Relaxed crystal structures

Rb2LiNiH6 (P-3m1), relaxed in r2SCAN:
{"group": "P-3m1", "cell": {"a": 5.871, "c": 4.762}, "sites": [["Rb", "2d", "1/3", "2/3", 0.2602], ["Li", "1a", 0, 0, 0], ["Ni", "1b", 0, 0, 0.5], ["H", "6i", 0.1261, 0.8739, 0.6945]]}

HfNiH3 (Cmcm), relaxed in r2SCAN:
{"group": "Cmcm", "cell": {"a": 3.453, "b": 10.359, "c": 4.267}, "sites": [["Hf", "4c", 0, 0.1382, 0.25], ["Ni", "4c", 0, 0.4302, 0.25], ["H", "4c", 0, 0.9303, 0.25], ["H", "8f", 0, 0.3105, 0.5033]]}

Li2NiOsH6 (Fm-3m), relaxed in r2SCAN:
{"group": "Fm-3m", "cell": {"a": 6.697}, "sites": [["Li", "8c", 0.25, 0.25, 0.25], ["Os", "4a", 0, 0, 0], ["Ni", "4b", 0.5, 0.5, 0.5], ["H", "24e", 0.2546, 0, 0]]}

Ti3NiH4 (P4/mmm), relaxed in r2SCAN:
{"group": "P4/mmm", "cell": {"a": 3.005, "c": 7.704}, "sites": [["Ni", "1a", 0, 0, 0], ["Ti", "2h", 0.5, 0.5, 0.1956], ["Ti", "1b", 0, 0, 0.5], ["H", "4i", 0, 0.5, 0.3499]]}

Ti4NiH5 (Imm2), relaxed in r2SCAN:
{"group": "Imm2", "cell": {"a": 2.995, "b": 2.994, "c": 19.877}, "sites": [["Ni", "2a", 0, 0, 0], ["Ti", "2a", 0, 0, 0.5799], ["Ti", "2a", 0, 0, 0.1987], ["Ti", "2a", 0, 0, 0.8172], ["Ti", "2a", 0, 0, 0.4269], ["H", "2b", 0, 0.5, 0.1391], ["H", "2b", 0, 0.5, 0.6393], ["H", "2b", 0, 0.5, 0.2573], ["H", "2b", 0, 0.5, 0.7569], ["H", "2b", 0, 0.5, 0.3708]]}

Ti4NiH5 (Imm2), relaxed in PBEsol:
{"group": "Imm2", "cell": {"a": 2.963, "b": 2.963, "c": 19.904}, "sites": [["Ni", "2a", 0, 0, 0], ["Ti", "2a", 0, 0, 0.5789], ["Ti", "2a", 0, 0, 0.1976], ["Ti", "2a", 0, 0, 0.8157], ["Ti", "2a", 0, 0, 0.4264], ["H", "2b", 0, 0.5, 0.1381], ["H", "2b", 0, 0.5, 0.6383], ["H", "2b", 0, 0.5, 0.2563], ["H", "2b", 0, 0.5, 0.7559], ["H", "2b", 0, 0.5, 0.3701]]}

Ta4NiH5 (Imm2), relaxed in r2SCAN:
{"group": "Imm2", "cell": {"a": 3.187, "b": 3.294, "c": 18.287}, "sites": [["Ni", "2a", 0, 0, 0], ["Ta", "2a", 0, 0, 0.5886], ["Ta", "2a", 0, 0, 0.2118], ["Ta", "2a", 0, 0, 0.8268], ["Ta", "2a", 0, 0, 0.4349], ["H", "2b", 0, 0.5, 0.1506], ["H", "2b", 0, 0.5, 0.6482], ["H", "2b", 0, 0.5, 0.2656], ["H", "2b", 0, 0.5, 0.7692], ["H", "2b", 0, 0.5, 0.3797]]}

Ti3CrNiH5 (Imm2), relaxed in r2SCAN:
{"group": "Imm2", "cell": {"a": 2.989, "b": 2.928, "c": 20.003}, "sites": [["Ni", "2a", 0, 0, 0], ["Ti", "2a", 0, 0, 0.5765], ["Ti", "2a", 0, 0, 0.1958], ["Cr", "2a", 0, 0, 0.8101], ["Ti", "2a", 0, 0, 0.4219], ["H", "2b", 0, 0.5, 0.1352], ["H", "2b", 0, 0.5, 0.6368], ["H", "2b", 0, 0.5, 0.2539], ["H", "2b", 0, 0.5, 0.7543], ["H", "2b", 0, 0.5, 0.3626]]}

LuFeNiH6 (F-43m), relaxed in r2SCAN:
{"group": "F-43m", "cell": {"a": 6.415}, "sites": [["Fe", "4a", 0, 0, 0], ["Lu", "4c", 0.25, 0.25, 0.25], ["Ni", "4d", 0.75, 0.75, 0.75], ["H", "24f", 0.2434, 0, 0]]}

Ti4NiH5 (I-4m2), relaxed in r2SCAN:
{"group": "I-4m2", "cell": {"a": 3.001, "c": 19.841}, "sites": [["Ni", "2a", 0, 0, 0], ["Ti", "4e", 0, 0, 0.4241], ["Ti", "4e", 0, 0, 0.1947], ["H", "4f", 0, 0.5, 0.1357], ["H", "4f", 0, 0.5, 0.6354], ["H", "2c", 0, 0.5, 0.25]]}

Ti4NiH5 (P-4m2), relaxed in r2SCAN:
{"group": "P-4m2", "cell": {"a": 2.998, "c": 19.845}, "sites": [["Ti", "1a", 0, 0, 0], ["Ni", "2f", 0.5, 0.5, 0.0711], ["Ti", "2e", 0, 0, 0.1526], ["Ti", "2f", 0.5, 0.5, 0.2637], ["Ti", "2e", 0, 0, 0.3823], ["Ti", "1c", 0.5, 0.5, 0.5], ["H", "2g", 0, 0.5, 0.2085], ["H", "2g", 0, 0.5, 0.3233], ["H", "2g", 0, 0.5, 0.6763], ["H", "2g", 0, 0.5, 0.4412], ["H", "2g", 0, 0.5, 0.5588]]}

Ti4NiH5 (Cmc21), relaxed in r2SCAN:
{"group": "Cmc2_1", "cell": {"a": 3.053, "b": 27.656, "c": 4.281}, "sites": [["Ni", "4a", 0, 0.4775, 0.25], ["Ti", "4a", 0, 0.0474, 0.257], ["Ti", "4a", 0, 0.393, 0.2379], ["Ti", "4a", 0, 0.1611, 0.2567], ["Ti", "4a", 0, 0.2786, 0.2541], ["H", "4a", 0, 0.1058, 0.0089], ["H", "4a", 0, 0.6637, -0.0034], ["H", "4a", 0, 0.6642, 0.5049], ["H", "4a", 0, 0.2209, 0.0107], ["H", "4a", 0, 0.2208, 0.4976]]}
